Relaxed structures from a DFT study of interstitial O in amorphous Ga-Zn oxide (Ga:Zn = 1:1)

They can include metastable forms and reference structures, such as a clean host or a free molecule. Learned potentials proposed many of the starting structures, and made any amorphous part.

A periodic cell (Ga36O91Zn36), relaxed in r2SCAN:
163
Lattice="12.613 0 0 0 12.613 0 0 0 12.613" pbc="T T T"
O 10.388 0.667 0.173
Zn 6.121 6.97 0.388
O 12.578 7.479 0.526
O 8.636 10.948 0.647
O 6.365 1.166 0.859
Zn 6.761 3.065 0.901
O 0.829 3.192 1.12
Zn 9.068 5.263 1.136
O 6.931 8.676 1.066
O 3.783 0.156 1.165
Ga 3.225 9.275 1.166
Zn 3.916 2.117 1.295
O 11.117 5.135 1.31
Zn 8.919 8.753 1.31
Zn 9.479 1.855 1.448
O 8.525 3.48 1.353
Zn 0.336 1.345 1.519
Ga 4.394 5.295 1.722
Ga 11.999 11.059 1.778
O 0.837 12.189 1.919
Ga 5.51 12.437 1.921
O 5.188 3.607 1.965
Ga 0.43 7.907 2.237
O 4.275 10.436 2.216
O 5.771 6.41 2.261
O 11.298 2.042 2.401
O 2.75 5.303 2.402
O 8.768 6.764 2.377
O 2.265 8.264 2.376
Ga 8.774 11.52 2.414
Ga 1.872 3.757 2.545
Ga 11.527 3.842 2.559
Zn 2.612 12.009 2.564
O 12.331 9.532 2.792
O 6.836 11.492 2.789
O 10.652 11.705 2.79
O 8.729 0.75 2.916
O 2.748 2.183 2.874
Zn 6.689 9.559 2.944
O 8.806 9.665 3.051
O 4.717 9.489 3.265
Ga 7.175 6.755 3.405
Zn 10.408 6.392 3.48
O 12.339 6.765 3.513
O 5.171 0.862 3.57
Zn 10.619 0.764 3.745
O 0.427 4.037 3.666
Zn 5.891 3.783 3.759
O 10.27 4.396 3.88
Zn 7.117 0.821 4.021
Zn 2.479 7.847 4.319
O 2.858 11.296 4.309
Ga 3.786 1.809 4.399
O 6.963 5.319 4.541
O 7.021 8.28 4.473
Zn 8.529 4.041 4.644
Ga 12.264 10.08 4.593
Ga 0.552 5.586 4.701
O 7.221 2.668 4.755
Ga 8.977 8.958 4.773
Ga 4.196 10.283 4.928
O 9.604 7.218 5.033
O 4.458 3.455 5.076
O 12.57 11.838 5.064
O 2.208 6.127 5.165
O 0.871 8.884 5.302
O 10.598 9.863 5.264
O 10.456 1.676 5.497
O 2.571 1.271 5.579
Zn 1.777 12.191 5.639
O 7.728 0.001 5.748
Zn 10.916 3.568 5.661
O 3.523 8.746 5.803
Zn 3.293 4.776 6.034
O 5.627 10.636 5.955
O 12.212 4.903 6.128
Zn 5.996 2.727 6.323
Zn 6.396 5.715 6.377
Zn 11.846 0.327 6.457
Ga 9.069 0.935 6.537
O 9.288 4.543 6.515
Zn 6.63 8.905 6.476
O 8.391 9.675 6.451
Ga 9.303 6.412 6.636
Ga 1.894 9.293 6.733
Ga 6.249 12.16 6.753
O 5.26 1.108 6.923
Ga 9.976 10.455 6.896
O 4.569 5.858 7.224
O 7.636 6.973 7.164
O 2.05 11.017 7.255
O 10.166 12.229 7.319
Zn 2.267 1.84 7.375
O 2.458 3.757 7.439
O 0.401 1.291 7.499
O 6.535 4.116 7.525
Zn 4.046 7.696 7.574
O 10.757 6.753 7.794
Ga 11.953 5.334 7.873
O 8.563 1.804 8.043
Zn 8.389 3.731 8.114
O 2.219 8.249 8.205
O 5.648 8.626 8.191
O 11.042 9.816 8.23
O 6.092 11.996 8.613
O 3.072 0.643 8.746
O 11.253 3.868 8.728
Ga 5.093 4.729 8.718
Ga 4.892 0.929 8.801
O 0.824 5.814 8.847
Zn 12.346 2.184 8.983
Zn 7.084 7.465 9.023
Ga 10.715 8.182 8.975
Ga 2.328 11.608 8.992
Ga 2.011 4.346 9.078
O 4.824 2.879 9.203
Zn 5.583 10.264 9.295
Zn 9.185 0.688 9.457
Ga 1.146 7.514 9.523
Zn 11.582 11.315 9.52
O 9.003 7.894 9.669
O 6.254 5.811 9.753
O 11.123 0.82 9.86
O 3.491 5.071 9.918
O 1.231 2.995 10.034
O 8.743 4.219 10.006
O 3.729 10.766 10.038
O 0.831 11.35 10.015
O 12.172 8.225 10.124
Ga 10.552 4.212 10.418
O 9.862 11.049 10.45
O 6.79 9.42 10.685
Zn 8.726 9.536 10.784
O 4.976 0.853 10.855
Ga 7.23 4.786 10.925
O 2.328 7.549 10.926
Ga 4.625 2.75 11.018
Zn 3.168 9.234 11.028
O 8.149 0.418 11.075
O 10.965 5.848 11.172
Zn 9.338 6.878 11.378
Ga 2.967 5.909 11.523
Ga 11.527 1.403 11.566
O 11.427 3.206 11.638
O 6.229 3.44 11.652
Ga 6.52 0.387 11.809
Ga 1.362 3.071 11.904
O 1.304 5.087 11.927
Zn 3.862 11.89 11.919
Zn 11.727 8.859 11.998
Zn 0.922 11.659 11.967
Ga 9.435 11.938 11.999
O 0.664 1.084 12.089
O 3.261 2.896 12.214
O 7.8 5.984 12.242
O 9.788 8.527 12.256
Ga 6.122 9.672 12.378
Ga 12.251 5.729 12.543
O 4.483 8.713 12.504
O 2.458 10.476 12.541
O 5.729 11.435 12.519
O 4.446 5.878 12.581
O 11.948 10.677 12.604

A periodic cell (Ga36O91Zn36), relaxed in HSE06:
163
Lattice="12.613 0 0 0 12.613 0 0 0 12.613" pbc="T T T"
O 11.962 10.657 0.018
O 10.378 0.672 0.159
Zn 6.141 6.952 0.395
O 12.574 7.47 0.535
O 8.638 10.95 0.648
O 6.368 1.162 0.849
Zn 6.755 3.062 0.891
O 0.844 3.184 1.112
Zn 9.071 5.252 1.141
O 6.917 8.675 1.061
O 3.798 0.156 1.181
Ga 3.219 9.273 1.167
Zn 3.913 2.119 1.302
O 8.517 3.474 1.346
O 11.122 5.124 1.31
Zn 8.901 8.755 1.308
Zn 9.474 1.853 1.445
Zn 0.329 1.345 1.511
Ga 4.396 5.295 1.712
Ga 12.009 11.057 1.796
O 0.833 12.197 1.942
Ga 5.518 12.459 1.934
O 5.192 3.615 1.962
Ga 0.428 7.908 2.239
O 4.273 10.406 2.229
O 5.776 6.399 2.261
O 11.294 2.049 2.394
O 2.757 5.297 2.389
O 8.763 6.754 2.382
O 2.259 8.263 2.372
Ga 8.774 11.517 2.41
Ga 1.869 3.763 2.538
Ga 11.521 3.843 2.566
Zn 2.613 12.005 2.563
O 12.344 9.532 2.804
O 6.833 11.495 2.784
O 10.65 11.706 2.785
O 8.725 0.742 2.91
O 2.753 2.202 2.88
Zn 6.686 9.565 2.942
O 8.803 9.669 3.05
O 4.711 9.5 3.266
Ga 7.173 6.755 3.406
Zn 10.405 6.387 3.489
O 12.337 6.766 3.513
O 5.177 0.881 3.571
Zn 10.606 0.771 3.731
O 0.425 4.044 3.655
Zn 5.883 3.789 3.764
O 10.267 4.392 3.882
Zn 7.126 0.828 4.032
Zn 2.48 7.844 4.326
O 2.876 11.298 4.308
Ga 3.785 1.817 4.398
O 6.957 5.327 4.544
O 7.026 8.281 4.462
Ga 12.275 10.067 4.605
Zn 8.52 4.055 4.658
Ga 0.549 5.587 4.695
O 7.217 2.678 4.751
Ga 8.979 8.957 4.764
Ga 4.2 10.28 4.931
O 9.6 7.22 5.033
O 4.454 3.457 5.078
O 2.208 6.114 5.147
O 12.585 11.817 5.081
O 0.881 8.878 5.315
O 10.608 9.842 5.26
O 10.449 1.674 5.491
O 2.582 1.261 5.577
Zn 1.793 12.178 5.638
Zn 10.916 3.571 5.661
O 7.718 0.017 5.766
O 3.527 8.748 5.805
Zn 3.291 4.779 6.045
O 5.624 10.649 5.955
O 12.215 4.908 6.125
Zn 5.991 2.729 6.318
Zn 11.851 0.338 6.438
Zn 6.402 5.713 6.388
O 8.401 9.683 6.432
Ga 9.08 0.924 6.542
O 9.291 4.551 6.515
Zn 6.639 8.928 6.473
Ga 9.309 6.417 6.634
Ga 1.905 9.289 6.739
Ga 6.239 12.169 6.758
O 5.261 1.114 6.934
Ga 9.986 10.449 6.88
O 4.573 5.856 7.232
O 7.646 6.972 7.161
O 2.057 11.008 7.263
O 10.181 12.218 7.292
Zn 2.256 1.844 7.364
O 0.385 1.322 7.482
O 2.458 3.761 7.45
O 6.531 4.112 7.529
Zn 4.051 7.695 7.58
O 10.761 6.757 7.788
Ga 11.958 5.341 7.866
O 8.58 1.81 8.034
Zn 8.386 3.733 8.11
O 2.216 8.238 8.201
O 5.656 8.628 8.183
O 11.027 9.813 8.228
O 6.075 11.998 8.611
O 3.067 0.641 8.742
O 11.259 3.884 8.728
Ga 5.093 4.726 8.722
Ga 4.88 0.93 8.801
O 0.824 5.812 8.844
Zn 12.342 2.19 8.983
Zn 7.084 7.46 9.013
Ga 10.716 8.182 8.971
Ga 2.328 11.608 8.994
Ga 2.012 4.347 9.085
O 4.82 2.882 9.209
Zn 5.579 10.265 9.299
Zn 9.173 0.745 9.485
Ga 1.144 7.508 9.519
Zn 11.567 11.321 9.508
O 6.262 5.802 9.749
O 9.008 7.893 9.666
O 11.111 0.832 9.863
O 3.488 5.075 9.919
O 1.227 3.003 10.041
O 8.749 4.215 10.006
O 3.719 10.759 10.034
O 0.822 11.359 10.004
O 12.171 8.222 10.115
Ga 10.558 4.219 10.414
O 9.878 11.029 10.476
O 6.785 9.423 10.691
Zn 8.724 9.529 10.788
O 4.983 0.853 10.852
Ga 7.238 4.781 10.918
O 2.323 7.547 10.918
Ga 4.635 2.743 11.019
Zn 3.154 9.238 11.04
O 8.142 0.398 11.076
O 10.968 5.844 11.182
Zn 9.344 6.878 11.368
Ga 2.966 5.913 11.52
Ga 11.525 1.409 11.565
O 11.419 3.205 11.627
O 6.232 3.444 11.644
Ga 6.516 0.373 11.809
Ga 1.375 3.071 11.904
O 1.309 5.088 11.936
Zn 3.868 11.884 11.936
Zn 11.717 8.848 12.005
Zn 0.902 11.647 11.956
Ga 9.436 11.934 12
O 0.653 1.078 12.089
O 3.269 2.884 12.208
O 7.811 5.975 12.234
O 9.781 8.518 12.261
Ga 6.105 9.666 12.374
Ga 12.255 5.724 12.548
O 4.467 8.721 12.502
O 5.728 11.429 12.511
O 4.441 5.889 12.58
O 2.459 10.488 12.552

A periodic cell (Ga36O91Zn36, charge -1, net moment 1 μB), relaxed in r2SCAN:
163
Lattice="12.613 0 0 0 12.613 0 0 0 12.613" pbc="T T T"
O 4.542 8.728 0.044
O 11.967 10.684 0.021
O 10.37 0.682 0.149
O 2.487 10.464 0.092
Zn 6.104 7.021 0.384
O 12.571 7.489 0.544
O 8.618 10.962 0.627
O 6.452 1.127 0.834
Zn 6.752 3.038 0.878
O 3.757 0.335 1.028
O 0.835 3.215 1.115
Zn 9.049 5.273 1.138
O 6.976 8.69 1.079
Zn 3.874 2.222 1.278
O 8.514 3.487 1.322
O 11.104 5.135 1.304
Zn 8.941 8.752 1.34
Zn 9.462 1.858 1.431
Zn 0.346 1.372 1.526
Ga 3.506 9.305 1.514
Ga 4.41 5.309 1.706
Ga 12.003 11.069 1.809
Ga 5.484 12.45 1.889
O 5.196 3.617 1.952
O 0.823 12.223 1.958
O 4.294 10.89 2.1
O 5.81 6.386 2.237
Ga 0.447 7.938 2.246
O 11.287 2.055 2.387
O 2.767 5.328 2.391
O 8.78 6.762 2.391
O 2.257 8.276 2.445
Ga 8.754 11.519 2.407
Ga 1.858 3.802 2.547
Zn 2.627 11.982 2.477
Ga 11.506 3.853 2.563
O 12.309 9.538 2.821
O 6.848 11.504 2.791
O 10.635 11.726 2.781
O 8.72 0.767 2.902
O 2.732 2.232 2.884
Zn 6.59 9.582 2.956
O 8.803 9.674 3.054
O 4.686 9.084 3.238
Ga 7.177 6.769 3.406
O 5.167 0.908 3.518
Zn 10.412 6.405 3.491
O 12.339 6.77 3.507
Zn 10.589 0.782 3.73
O 0.409 4.053 3.664
Zn 5.896 3.772 3.754
O 10.263 4.402 3.892
Zn 7.101 0.807 3.996
Zn 2.498 7.796 4.337
O 2.801 11.174 4.257
Ga 3.779 1.81 4.382
O 6.96 5.322 4.537
O 7.062 8.281 4.485
Ga 12.263 10.055 4.633
Zn 8.525 4.046 4.658
Ga 0.528 5.596 4.711
Ga 4.197 10.134 4.727
O 7.227 2.662 4.754
Ga 8.964 8.971 4.778
O 4.463 3.446 5.073
O 9.633 7.239 5.051
O 12.585 11.809 5.108
O 2.199 6.086 5.173
O 10.575 9.894 5.275
O 0.832 8.836 5.352
O 10.424 1.671 5.485
O 2.607 1.204 5.574
Zn 1.826 12.114 5.616
Zn 10.912 3.553 5.679
O 7.686 12.601 5.735
O 3.506 8.714 5.818
O 5.594 10.611 5.801
Zn 3.296 4.752 6.036
O 12.195 4.905 6.136
Zn 6.003 2.717 6.325
Zn 6.406 5.719 6.377
Zn 6.597 8.933 6.449
Zn 11.832 0.314 6.455
Ga 9.025 0.931 6.514
O 9.291 4.549 6.52
O 8.375 9.677 6.474
Ga 9.313 6.421 6.642
Ga 1.902 9.284 6.736
Ga 6.173 12.107 6.687
O 5.257 1.1 6.91
Ga 9.957 10.461 6.917
O 4.572 5.848 7.211
O 7.647 6.963 7.176
O 2.015 11.001 7.297
O 10.13 12.243 7.329
O 0.343 1.403 7.418
Zn 2.245 1.805 7.353
O 2.44 3.731 7.422
O 6.544 4.113 7.518
Zn 4.043 7.687 7.568
O 10.766 6.762 7.803
Ga 11.958 5.341 7.884
O 8.561 1.814 8.026
Zn 8.393 3.738 8.12
O 2.224 8.234 8.207
O 5.647 8.625 8.171
O 11.046 9.825 8.238
O 6.008 11.921 8.546
O 3.054 0.61 8.737
O 11.24 3.881 8.734
Ga 5.098 4.733 8.707
Ga 4.876 0.908 8.778
O 0.83 5.816 8.854
Zn 12.341 2.196 8.977
Zn 7.088 7.485 9.02
Ga 10.731 8.188 8.987
Ga 2.348 11.558 9.037
Ga 2.018 4.34 9.059
O 4.791 2.893 9.163
Zn 5.532 10.225 9.333
Zn 9.232 0.669 9.401
Ga 1.172 7.52 9.537
Zn 11.618 11.273 9.57
O 6.257 5.818 9.741
O 9.018 7.896 9.676
O 11.155 0.801 9.85
O 3.486 5.089 9.896
O 1.23 2.995 10.02
O 8.741 4.223 10.016
O 12.189 8.233 10.135
O 3.705 10.711 10.12
O 0.851 11.34 10.076
Ga 10.55 4.215 10.428
O 9.893 11.017 10.47
O 6.791 9.373 10.688
O 5.013 0.884 10.791
Zn 8.729 9.526 10.803
Ga 7.224 4.802 10.927
O 2.348 7.544 10.941
O 8.159 0.395 10.999
Ga 4.621 2.755 10.982
O 10.964 5.851 11.18
Zn 3.122 9.232 11.28
Zn 9.34 6.884 11.388
Ga 2.965 5.894 11.52
Ga 11.546 1.386 11.56
O 11.446 3.194 11.621
O 6.222 3.446 11.633
Ga 6.534 0.396 11.759
Ga 1.347 3.084 11.891
O 1.288 5.096 11.919
Zn 11.735 8.874 12.016
Zn 0.985 11.631 12.042
Zn 3.841 11.857 11.963
Ga 9.422 11.949 11.981
O 0.676 1.089 12.102
O 3.257 2.98 12.17
O 7.794 6.003 12.239
O 9.799 8.525 12.277
Ga 6.17 9.694 12.395
O 5.743 11.447 12.423
Ga 12.249 5.747 12.554
O 4.452 5.886 12.566

A periodic cell (Ga36O91Zn36, charge -1, net moment 1 μB), relaxed in HSE06:
163
Lattice="12.613 0 0 0 12.613 0 0 0 12.613" pbc="T T T"
O 4.527 8.728 0.029
O 11.97 10.665 0.041
O 10.368 0.684 0.141
O 2.482 10.465 0.081
Zn 6.121 7.002 0.39
O 12.569 7.478 0.551
O 8.624 10.963 0.634
O 6.432 1.122 0.84
Zn 6.748 3.03 0.876
O 3.766 0.319 1.058
O 0.847 3.208 1.108
Zn 9.052 5.261 1.141
O 6.959 8.69 1.072
Zn 3.877 2.212 1.284
O 8.51 3.479 1.316
O 11.11 5.125 1.305
Zn 8.921 8.762 1.332
Zn 9.464 1.856 1.431
Zn 0.345 1.369 1.52
Ga 3.473 9.307 1.476
Ga 4.411 5.307 1.696
Ga 12.01 11.067 1.821
Ga 5.474 12.445 1.908
O 5.198 3.622 1.951
O 0.826 12.22 1.956
O 4.309 10.832 2.108
O 5.811 6.377 2.239
Ga 0.448 7.937 2.247
O 11.29 2.06 2.384
O 2.77 5.324 2.37
O 8.774 6.752 2.391
O 2.255 8.281 2.437
Ga 8.755 11.517 2.409
Ga 1.857 3.808 2.538
Zn 2.633 11.974 2.483
Ga 11.506 3.852 2.566
O 12.325 9.539 2.828
O 6.847 11.51 2.793
O 10.636 11.724 2.78
O 8.721 0.759 2.9
O 2.737 2.251 2.889
Zn 6.589 9.587 2.952
O 8.804 9.678 3.054
O 4.686 9.099 3.261
Ga 7.176 6.768 3.405
O 5.159 0.901 3.532
Zn 10.409 6.398 3.494
O 12.339 6.773 3.506
Zn 10.583 0.788 3.72
O 0.411 4.063 3.652
Zn 5.883 3.784 3.758
O 10.261 4.395 3.889
Zn 7.104 0.81 4.002
Zn 2.504 7.806 4.34
O 2.821 11.184 4.261
Ga 3.773 1.816 4.382
O 6.955 5.329 4.537
O 7.067 8.28 4.474
Ga 12.275 10.046 4.638
O 7.216 2.67 4.742
Zn 8.515 4.054 4.664
Ga 0.531 5.6 4.703
Ga 4.203 10.146 4.742
Ga 8.968 8.965 4.767
O 9.629 7.235 5.047
O 4.456 3.447 5.075
O 2.203 6.08 5.149
O 12.597 11.793 5.115
O 10.591 9.864 5.272
O 0.847 8.838 5.359
O 10.423 1.67 5.482
O 2.609 1.203 5.573
Zn 1.837 12.109 5.62
Zn 10.913 3.56 5.673
O 7.679 0.01 5.755
O 3.511 8.723 5.825
O 5.592 10.63 5.815
Zn 3.292 4.758 6.046
O 12.201 4.913 6.13
Zn 5.996 2.717 6.314
Zn 11.842 0.325 6.438
Zn 6.412 5.715 6.386
Zn 6.606 8.959 6.444
Ga 9.043 0.917 6.523
O 9.294 4.553 6.516
O 8.387 9.682 6.452
Ga 9.32 6.421 6.637
Ga 1.912 9.284 6.742
Ga 6.169 12.124 6.699
O 5.256 1.107 6.928
Ga 9.971 10.452 6.898
O 4.576 5.847 7.22
O 7.659 6.958 7.172
Zn 2.238 1.812 7.347
O 2.02 10.995 7.305
O 10.152 12.227 7.295
O 0.338 1.413 7.419
O 2.439 3.739 7.434
O 6.54 4.107 7.518
Zn 4.049 7.69 7.572
O 10.769 6.763 7.796
Ga 11.963 5.347 7.875
O 8.582 1.814 8.023
Zn 8.39 3.736 8.113
O 2.221 8.224 8.204
O 5.657 8.628 8.164
O 11.029 9.822 8.239
O 6.003 11.931 8.55
O 3.051 0.611 8.738
O 11.247 3.897 8.733
Ga 5.098 4.73 8.71
Ga 4.868 0.91 8.786
O 0.829 5.815 8.85
Zn 12.336 2.202 8.978
Zn 7.089 7.475 9.007
Ga 10.731 8.186 8.981
Ga 2.343 11.564 9.039
Ga 2.017 4.342 9.069
O 4.79 2.898 9.173
Zn 5.534 10.23 9.331
Zn 9.21 0.723 9.445
Ga 1.168 7.514 9.533
Zn 11.6 11.286 9.556
O 6.264 5.807 9.737
O 9.022 7.897 9.671
O 11.139 0.816 9.856
O 3.482 5.093 9.899
O 1.223 3.005 10.028
O 8.745 4.22 10.012
O 12.187 8.227 10.125
O 3.697 10.71 10.111
O 0.84 11.351 10.066
Ga 10.553 4.223 10.422
O 9.893 11.016 10.487
O 6.787 9.382 10.693
O 5.02 0.889 10.793
Zn 8.727 9.524 10.8
Ga 7.231 4.795 10.922
O 2.34 7.541 10.934
O 8.15 0.391 11.024
Ga 4.631 2.753 10.987
O 10.964 5.847 11.189
Zn 3.119 9.233 11.261
Zn 9.343 6.886 11.378
Ga 2.963 5.899 11.518
Ga 11.542 1.395 11.561
O 11.428 3.195 11.613
O 6.227 3.449 11.631
Ga 6.523 0.389 11.774
Ga 1.363 3.081 11.893
O 1.292 5.096 11.926
Zn 11.726 8.861 12.022
Zn 0.958 11.622 12.033
Zn 3.843 11.85 11.988
Ga 9.423 11.947 11.989
O 0.667 1.09 12.098
O 3.265 2.967 12.168
O 7.804 5.992 12.23
O 9.792 8.521 12.276
Ga 6.15 9.687 12.39
O 5.739 11.439 12.424
Ga 12.251 5.739 12.557
O 4.449 5.892 12.563

A periodic cell (Ga36O91Zn36, charge -1, net moment 1 μB), relaxed in r2SCAN:
163
Lattice="12.613 0 0 0 12.613 0 0 0 12.613" pbc="T T T"
O 4.428 5.99 0.026
O 4.411 8.813 0.062
O 10.303 0.684 0.152
Zn 6.266 6.842 0.246
O 12.602 7.505 0.567
O 8.588 10.944 0.595
O 6.5 1.18 0.821
Zn 6.692 3.128 0.919
O 6.909 8.58 0.996
O 0.803 3.163 1.119
Zn 9.089 5.256 1.148
O 3.918 0.166 1.229
Zn 3.815 2.126 1.328
O 11.125 5.125 1.298
Zn 8.906 8.725 1.291
O 8.469 3.5 1.404
Zn 0.296 1.331 1.518
Zn 9.414 1.859 1.469
Ga 11.996 11.039 1.724
Ga 4.368 5.363 1.789
Ga 3.933 8.533 1.8
Ga 5.595 0.003 1.991
O 5.092 3.603 1.987
O 6.276 5.973 2.016
O 0.742 12.22 2.026
Zn 2.553 11.621 2.074
O 2.641 5.266 2.314
Ga 0.467 7.928 2.301
O 11.247 2.041 2.391
O 8.867 6.8 2.371
Ga 8.758 11.524 2.365
O 2.262 8.254 2.542
Ga 1.81 3.726 2.569
Ga 11.485 3.836 2.567
O 10.618 11.677 2.704
O 4.516 7.033 2.825
O 12.281 9.527 2.79
O 6.845 11.544 2.769
O 8.748 0.742 2.947
O 2.706 2.186 2.922
Zn 6.631 9.603 2.904
O 4.704 9.803 2.871
O 8.721 9.666 3.002
Ga 7.27 6.736 3.404
Zn 10.446 6.426 3.512
O 12.357 6.731 3.517
O 5.257 0.988 3.603
Zn 10.67 0.697 3.733
O 0.372 3.997 3.694
Zn 5.899 3.731 3.762
O 10.26 4.423 3.892
O 2.772 11.233 3.983
Zn 7.183 0.832 4.081
Zn 2.976 7.3 4.142
Ga 3.769 1.778 4.402
O 6.974 8.274 4.408
O 6.945 5.327 4.554
Ga 12.153 10.088 4.6
Ga 4.11 10.195 4.605
Zn 8.532 4.065 4.659
Ga 0.536 5.563 4.714
Ga 8.894 8.989 4.747
O 7.255 2.679 4.81
O 9.567 7.26 5.032
O 12.485 11.872 5.022
O 4.47 3.41 5.096
O 2.223 5.949 5.213
O 10.427 10.024 5.185
Zn 1.766 12.102 5.378
O 10.418 1.655 5.476
O 0.542 8.848 5.454
O 2.63 1.137 5.603
O 3.477 8.659 5.571
Zn 10.924 3.535 5.669
O 5.49 10.631 5.743
O 7.679 12.556 5.781
Zn 3.303 4.635 6.107
O 12.203 4.888 6.14
Zn 6.006 2.708 6.358
Zn 6.389 5.71 6.393
Zn 6.49 8.956 6.378
O 8.279 9.662 6.441
Zn 11.823 0.306 6.471
Ga 9.022 0.932 6.511
O 9.306 4.559 6.508
Ga 1.877 9.231 6.549
Ga 9.308 6.43 6.64
Ga 6.121 12.082 6.683
O 5.254 1.094 6.934
Ga 9.853 10.478 6.878
O 2.125 10.962 7.094
O 4.551 5.819 7.233
O 7.64 6.944 7.181
O 10.111 12.24 7.347
O 0.317 1.412 7.421
Zn 2.228 1.735 7.37
O 2.445 3.662 7.5
O 6.532 4.111 7.548
Zn 3.996 7.66 7.521
O 10.774 6.756 7.781
Ga 11.986 5.352 7.879
O 8.528 1.827 8.003
Zn 8.406 3.749 8.08
O 2.209 8.226 8.076
O 5.599 8.593 8.096
O 10.962 9.817 8.162
O 5.952 11.871 8.541
O 11.273 3.893 8.732
Ga 5.091 4.719 8.74
O 3.034 0.552 8.75
Ga 4.847 0.871 8.787
O 0.86 5.833 8.852
Ga 10.733 8.196 8.945
Ga 2.343 11.458 8.883
Zn 12.34 2.187 8.995
Zn 7.06 7.495 9.001
Ga 2.012 4.339 9.108
O 4.797 2.862 9.201
Zn 5.425 10.16 9.296
Zn 9.19 0.715 9.397
Zn 11.529 11.289 9.447
Ga 1.201 7.571 9.476
O 9.022 7.89 9.641
O 6.257 5.814 9.766
O 11.101 0.838 9.858
O 0.778 11.338 9.856
O 8.772 4.189 9.974
O 3.492 5.072 9.957
O 3.626 10.604 10.027
O 1.201 3.005 10.058
O 12.203 8.265 10.079
Ga 10.578 4.242 10.412
O 9.853 11 10.43
O 6.736 9.278 10.638
O 4.988 0.842 10.841
Zn 8.686 9.511 10.761
Ga 7.266 4.746 10.873
O 2.347 7.621 10.915
O 8.141 0.382 10.982
Ga 4.615 2.735 11.015
O 11.029 5.873 11.158
Zn 9.401 6.889 11.332
Ga 2.963 5.974 11.533
Zn 2.936 9.378 11.456
Ga 11.46 1.431 11.573
O 11.381 3.228 11.662
O 6.198 3.48 11.654
Ga 6.547 0.353 11.788
Zn 0.87 11.737 11.785
Ga 1.343 3.074 11.917
O 1.324 5.102 11.947
Zn 3.89 11.962 11.895
Zn 11.744 8.855 11.987
Ga 9.417 11.924 11.952
O 0.599 1.107 12.071
O 3.24 2.839 12.206
O 7.911 5.928 12.168
O 9.796 8.531 12.242
Ga 6.094 9.629 12.339
O 5.749 11.397 12.401
O 11.957 10.69 12.542
Ga 12.281 5.76 12.57
O 2.42 10.89 12.605
